Relaxed structures: R3m NiS(10-11) on Fm-3m Li2Se(111)

4 cells of NiS(10-11) on 7 of Li2Se(111), with [1-10-1] along [2-31]; the film is strained by +1.8% and −4.8% in the plane and +1.5% along its normal. The learned potential PET-MAD placed the film on the substrate, for up to three pairs of terminations. DFT then relaxed up to 6 Å on each side of the interface, with the rest of the substrate held and the rest of the film rigid, and the same atoms of each slab alone.

The interface (84 Li, 48 Ni, 48 S and 42 Se atoms), relaxed in r2SCAN+rVV10:
222
Lattice="-2.105 10.9381 0 -8.4201 -7.292 0 0 0 44.8" pbc="T T F"
Li -8.418 -7.291 6.693
Li -6.313 -3.645 6.693
Li -8.418 0.001 6.693
Li -4.208 0.001 6.693
Li -6.313 3.648 6.693
Li -2.103 3.647 6.693
Li -4.208 7.294 6.693
Se -8.419 -2.431 7.367
Se -4.209 -2.431 7.367
Se -6.314 1.215 7.367
Se -2.104 1.215 7.367
Se -8.419 4.861 7.367
Se -4.209 4.861 7.367
Se -2.104 8.507 7.367
Li -8.416 -4.857 8.264
Li -6.311 -1.211 8.264
Li -2.101 -1.211 8.264
Li -8.416 2.435 8.264
Li -4.206 2.435 8.264
Li -6.311 6.081 8.264
Li -2.101 6.081 8.264
Li -8.421 -2.432 9.955
Li -4.211 -2.433 9.955
Li -6.316 1.214 9.955
Li -2.106 1.214 9.955
Li -8.421 4.86 9.955
Li -4.211 4.86 9.955
Li -2.106 8.506 9.955
Se -8.423 -4.862 10.827
Se -6.318 -1.216 10.827
Se -2.108 -1.216 10.827
Se -8.423 2.43 10.827
Se -4.213 2.43 10.827
Se -6.318 6.076 10.827
Se -2.108 6.076 10.827
Li -6.315 -3.646 11.668
Li -8.42 0 11.668
Li -4.21 0 11.668
Li 0 0 11.668
Li -6.315 3.646 11.668
Li -2.105 3.646 11.668
Li -4.21 7.292 11.668
Li -8.42 -4.861 13.387
Li -6.315 -1.215 13.387
Li -2.105 -1.215 13.387
Li -8.42 2.431 13.387
Li -4.21 2.431 13.387
Li -6.315 6.077 13.387
Li -2.105 6.077 13.387
Se -6.315 -3.646 14.246
Se -8.42 0 14.246
Se -4.21 0 14.246
Se 0 0 14.246
Se -6.315 3.646 14.246
Se -2.105 3.646 14.246
Se -4.21 7.292 14.246
Li -8.42 -2.431 15.106
Li -4.21 -2.431 15.106
Li -6.315 1.215 15.106
Li -2.105 1.215 15.106
Li -8.42 4.861 15.106
Li -4.21 4.861 15.106
Li -2.105 8.507 15.106
Li -6.315 -3.646 16.824
Li -8.42 0 16.824
Li -4.21 0 16.824
Li 0 0 16.824
Li -6.315 3.646 16.824
Li -2.105 3.646 16.824
Li -4.21 7.292 16.824
Se -8.42 -2.431 17.684
Se -4.21 -2.431 17.684
Se -6.315 1.215 17.684
Se -2.105 1.215 17.684
Se -8.42 4.861 17.684
Se -4.21 4.861 17.684
Se -2.105 8.507 17.684
Li -8.42 -4.861 18.543
Li -6.315 -1.215 18.543
Li -2.105 -1.215 18.543
Li -8.42 2.431 18.543
Li -4.21 2.431 18.543
Li -6.315 6.077 18.543
Li -2.105 6.077 18.543
Li -8.42 -2.431 20.262
Li -4.21 -2.431 20.262
Li -6.315 1.215 20.262
Li -2.105 1.215 20.262
Li -8.42 4.861 20.262
Li -4.21 4.861 20.262
Li -2.105 8.507 20.262
Se -8.425 -4.869 21.06
Se -6.343 -1.218 21.118
Se -2.104 -1.211 21.073
Se -4.227 2.44 21.12
Se -6.316 6.053 21.137
Se -2.105 6.085 21.103
Se -8.386 2.418 21.18
Li -4.227 -0.007 21.95
Li -10.513 3.647 21.941
Li -2.098 3.642 21.947
Li -6.33 -3.675 21.951
Li -8.451 -0.017 21.979
Li -6.289 3.648 21.96
Li -4.219 7.306 21.97
Li -8.424 -4.872 23.611
Li -2.096 -1.192 23.627
Li -6.369 -1.319 23.69
Li -4.183 2.454 23.72
Li -2.153 6.061 23.668
Li -8.443 2.466 23.798
Li -6.321 6.086 23.758
Se -6.385 -3.707 24.481
Se -4.235 -0.028 24.453
Se -2.1 3.618 24.465
Se -10.472 3.679 24.458
Se -4.235 7.355 24.495
Se -8.527 -0.062 24.707
Se -6.222 3.704 24.886
Li -6.295 1.095 25.108
Li -4.273 -2.451 25.183
Li -2.12 1.245 25.231
Li -3.984 5.068 25.496
Li -2.279 8.627 25.486
Li -8.473 -2.668 25.591
Li -8.527 4.931 25.703
Ni -9.016 -0.246 27.095
S -1.755 -0.248 27.129
Ni -5.296 3.312 27.169
S -6.558 1.635 27.317
S -2.272 5.743 27.254
S -5.012 -3.055 27.43
Ni -3.411 -1.662 27.863
Ni -0.319 0.996 28.241
S -8.612 -4.133 28.55
S -3.597 2.732 28.463
S -8.655 4.45 28.521
S -5.439 5.017 28.517
S -7.633 -1.054 28.644
S -9.621 1.234 28.582
Ni -6.765 -3.012 28.799
Ni -2.723 0.773 28.833
Ni -2.072 4.227 28.843
Ni -7.28 6.135 28.78
Ni -7.878 2.438 28.901
Ni -3.038 9.608 28.864
Ni -3.642 6.072 29.019
Ni -6.316 0.517 29.168
S -4.38 8.033 29.213
S -4.413 -0.377 29.278
Ni -7.725 -5.429 30.334
Ni -8.789 -0.022 30.326
S -1.008 0.409 30.266
S -6.286 2.321 30.347
Ni -4.614 3.723 30.268
S -1.972 5.796 30.333
S -5.25 -3.282 30.378
Ni -3.588 -1.866 30.758
Ni -2.806 0.498 31.502
Ni -3.256 9.559 31.513
Ni -7.024 -3.165 31.585
Ni -6.398 0.463 31.64
Ni -8.053 2.331 31.577
Ni -2.201 4.057 31.588
Ni -7.489 5.885 31.579
Ni -3.793 5.973 31.586
S -8.776 -4.316 32.029
S -7.782 -1.147 32.041
S -9.803 1.168 32.006
S -3.619 2.511 31.98
S -8.875 4.315 32.023
S -5.596 4.855 32.011
S -4.529 -0.528 32.302
S -4.499 7.966 32.295
S -5.748 -3.708 33.289
S -1.538 -0.062 33.289
S -6.801 1.761 33.289
S -2.591 5.407 33.289
Ni -8.342 -5.961 33.618
Ni -4.132 -2.315 33.618
Ni -9.395 -0.492 33.618
Ni -5.185 3.154 33.618
Ni -7.708 -3.742 34.494
Ni -7.111 -0.175 34.492
Ni -3.498 -0.096 34.494
Ni -8.761 1.727 34.494
Ni -2.901 3.471 34.492
Ni -8.164 5.294 34.492
Ni -4.551 5.373 34.494
Ni -3.953 8.94 34.492
S -8.476 -1.746 35.206
S -5.245 -1.223 35.208
S -4.266 1.9 35.206
S -1.036 2.423 35.208
S -9.529 3.723 35.206
S -6.298 4.246 35.208
S -5.319 7.37 35.206
S -2.088 7.892 35.208
S -6.467 -4.334 36.355
S -2.257 -0.688 36.355
S -7.52 1.135 36.355
S -3.31 4.781 36.355
Ni -4.849 -2.936 36.743
Ni -0.639 0.71 36.743
Ni -5.901 2.533 36.743
Ni -1.691 6.179 36.743
Ni -8.513 -4.198 37.16
Ni -7.675 -0.911 37.161
Ni -4.303 -0.552 37.16
Ni -9.565 1.271 37.16
Ni -3.465 2.735 37.161
Ni -8.728 4.558 37.161
Ni -5.355 4.917 37.16
Ni -4.518 8.204 37.161
S -8.872 -2.326 38.181
S -5.876 -1.533 38.178
S -4.662 1.319 38.181
S -1.666 2.113 38.178
S -9.924 3.143 38.181
S -6.928 3.936 38.178
S -5.714 6.789 38.181
S -2.718 7.582 38.178

The strained slab of R3m NiS(10-11) alone (48 Ni and 48 S atoms), relaxed in r2SCAN+rVV10:
96
Lattice="-2.105 10.9381 0 -8.4201 -7.292 0 0 0 25.6" pbc="T T F"
S -1.632 -0.148 7.241
S -6.626 1.819 7.221
S -2.504 5.562 7.226
S -4.972 -3.041 7.527
Ni -3.354 -1.635 7.897
Ni -0.24 1.062 8.426
Ni -9.617 -0.697 8.484
Ni -5.424 2.969 8.483
S -8.495 -4.097 8.808
S -8.629 4.562 8.797
S -7.545 -0.993 8.922
S -9.577 1.392 8.947
Ni -7.801 2.559 8.884
S -3.352 2.707 8.939
Ni -1.941 4.297 8.897
S -5.421 5.062 8.922
Ni -6.659 -2.94 8.969
Ni -6.209 0.654 9.026
Ni -2.596 0.708 9.043
Ni -3.599 6.144 9.028
Ni -7.222 6.214 8.975
Ni -3.03 9.714 9.046
S -4.377 -0.39 9.323
S -4.373 8.11 9.319
S -0.971 0.424 10.51
S -6.303 2.277 10.512
S -2.007 5.826 10.514
Ni -7.727 -5.425 10.605
S -5.216 -3.248 10.566
Ni -8.779 0.021 10.676
Ni -4.595 3.694 10.675
Ni -3.579 -1.833 10.878
Ni -7.013 -3.157 11.749
Ni -6.428 0.466 11.735
Ni -2.8 0.493 11.716
Ni -8.082 2.331 11.745
Ni -2.205 4.059 11.745
Ni -7.486 5.896 11.749
Ni -3.818 5.957 11.734
Ni -3.271 9.547 11.718
S -8.77 -4.282 12.27
S -7.756 -1.15 12.299
S -9.82 1.199 12.292
S -3.574 2.496 12.287
S -8.851 4.318 12.263
S -5.605 4.873 12.303
S -4.557 -0.545 12.434
S -4.546 7.953 12.434
S -5.774 -3.731 13.473
S -1.564 -0.085 13.473
S -6.826 1.738 13.473
S -2.616 5.384 13.473
Ni -8.368 -5.984 13.802
Ni -4.158 -2.338 13.802
Ni -9.42 -0.515 13.802
Ni -5.21 3.131 13.802
Ni -7.734 -3.765 14.679
Ni -7.136 -0.199 14.677
Ni -3.523 -0.119 14.679
Ni -8.786 1.704 14.679
Ni -2.926 3.447 14.677
Ni -8.189 5.27 14.677
Ni -4.576 5.35 14.679
Ni -3.979 8.916 14.677
S -8.502 -1.769 15.39
S -5.271 -1.246 15.393
S -4.292 1.877 15.39
S -1.061 2.4 15.393
S -9.554 3.7 15.39
S -6.323 4.223 15.393
S -5.344 7.346 15.39
S -2.113 7.869 15.393
S -6.492 -4.358 16.539
S -2.282 -0.712 16.539
S -7.545 1.111 16.539
S -3.335 4.757 16.539
Ni -4.874 -2.959 16.928
Ni -0.664 0.687 16.928
Ni -5.927 2.51 16.928
Ni -1.717 6.156 16.928
Ni -8.538 -4.222 17.344
Ni -7.7 -0.935 17.345
Ni -4.328 -0.576 17.344
Ni -9.591 1.247 17.344
Ni -3.49 2.711 17.345
Ni -8.753 4.534 17.345
Ni -5.38 4.893 17.344
Ni -4.543 8.18 17.345
S -8.897 -2.35 18.365
S -5.901 -1.556 18.362
S -4.687 1.296 18.365
S -1.691 2.09 18.362
S -9.95 3.119 18.365
S -6.954 3.913 18.362
S -5.74 6.765 18.365
S -2.744 7.559 18.362
